Relaxed structures: monolayer PbI2 on Os(10-10)

The learned potential PET-MAD placed the sheet on the contact. DFT then relaxed the sheet and the contact's outer planes.

The sheet on a slab of the contact (I16Os96Pb8), relaxed in r2SCAN+rVV10:
120
Lattice="-9.1115 0 0 4.5557 -15.7815 0 0 0 28.59" pbc="T T F"
Os -2.468 -15.124 6.979
Os 1.708 -13.809 6.979
Os -3.227 -12.494 6.979
Os 0.949 -11.179 6.979
Os -3.986 -9.863 6.979
Os 0.19 -8.548 6.979
Os -4.746 -7.233 6.979
Os -0.57 -5.918 6.979
Os -5.505 -4.603 6.979
Os -1.329 -3.288 6.979
Os -6.264 -1.973 6.979
Os -2.088 -0.658 6.979
Os 4.176 -14.466 7.608
Os -0.759 -13.151 7.608
Os 3.417 -11.836 7.608
Os -1.519 -10.521 7.608
Os 2.658 -9.206 7.608
Os -2.278 -7.891 7.608
Os 1.898 -6.576 7.608
Os -3.037 -5.261 7.608
Os 1.139 -3.945 7.608
Os -3.796 -2.63 7.608
Os 0.38 -1.315 7.608
Os -4.556 0 7.608
Os 2.088 -15.124 9.182
Os -2.847 -13.809 9.182
Os 1.329 -12.494 9.182
Os -3.607 -11.179 9.182
Os 0.569 -9.863 9.182
Os -4.366 -8.548 9.182
Os -0.19 -7.233 9.182
Os -5.125 -5.918 9.182
Os -0.949 -4.603 9.182
Os -5.885 -3.288 9.182
Os -1.708 -1.973 9.182
Os -6.644 -0.658 9.182
Os -0.38 -14.466 9.939
Os 3.796 -13.151 9.939
Os -1.139 -11.836 9.939
Os 3.037 -10.521 9.939
Os -1.898 -9.206 9.939
Os 2.278 -7.891 9.939
Os -2.658 -6.576 9.939
Os 1.519 -5.261 9.939
Os -3.417 -3.945 9.939
Os 0.759 -2.63 9.939
Os -4.176 -1.315 9.939
Os 0 0 9.939
Os -2.468 -15.124 11.581
Os 1.708 -13.809 11.581
Os -3.227 -12.494 11.581
Os 0.949 -11.179 11.581
Os -3.986 -9.863 11.581
Os 0.19 -8.548 11.581
Os -4.746 -7.233 11.581
Os -0.57 -5.918 11.581
Os -5.505 -4.603 11.581
Os -1.329 -3.288 11.581
Os -6.264 -1.973 11.581
Os -2.088 -0.658 11.581
Os 4.176 -14.466 12.346
Os -0.759 -13.151 12.346
Os 3.417 -11.836 12.346
Os -1.519 -10.521 12.346
Os 2.658 -9.206 12.346
Os -2.278 -7.891 12.346
Os 1.898 -6.576 12.346
Os -3.037 -5.261 12.346
Os 1.139 -3.945 12.346
Os -3.796 -2.63 12.346
Os 0.38 -1.315 12.346
Os -4.556 0 12.346
Os 2.12 -15.172 13.845
Os -2.862 -13.772 13.859
Os 1.316 -12.49 13.896
Os -3.587 -11.172 13.874
Os 0.562 -9.872 13.896
Os -4.395 -8.543 13.88
Os -0.189 -7.215 13.893
Os -5.133 -5.91 13.912
Os -0.949 -4.616 13.905
Os -5.893 -3.293 13.899
Os -1.697 -1.967 13.867
Os -6.612 -0.664 13.888
Os -6.06 -10.519 14.547
Os -1.906 -9.181 14.549
Os -0.366 -14.469 14.583
Os 3.748 -13.136 14.613
Os -1.131 -11.826 14.612
Os 2.265 -7.887 14.586
Os -2.669 -6.585 14.567
Os -7.587 -5.256 14.556
Os -3.398 -3.918 14.576
Os 0.744 -2.654 14.562
Os -4.215 -1.343 14.57
Os -9.06 -0.011 14.62
Pb 1.729 -14.381 16.492
Pb -2.355 -14.542 16.561
I -5.152 -11.616 16.925
I -2.746 -7.999 16.936
I -3.457 -2.425 16.905
I 0.36 -1.533 16.955
I 1.748 -8.365 17.217
I -0.782 -11.413 17.271
I -5.403 -5.081 18.309
I -0.552 -5.008 18.27
Pb 1.784 -12.805 19.436
Pb -0.593 -7.919 19.404
Pb -5.173 -7.923 19.488
Pb -2.649 -12.892 19.566
I -0.439 -15.045 20.008
I 3.986 -14.925 20.024
Pb -2.956 -3.922 20.389
Pb -7.504 -3.963 20.518
I -5.076 -10.846 20.869
I -0.518 -10.856 21.05
I 1.685 -6.943 21.527
I -2.826 -6.835 21.475
I -5.152 -3.253 22.448
I -0.746 -3.194 22.419
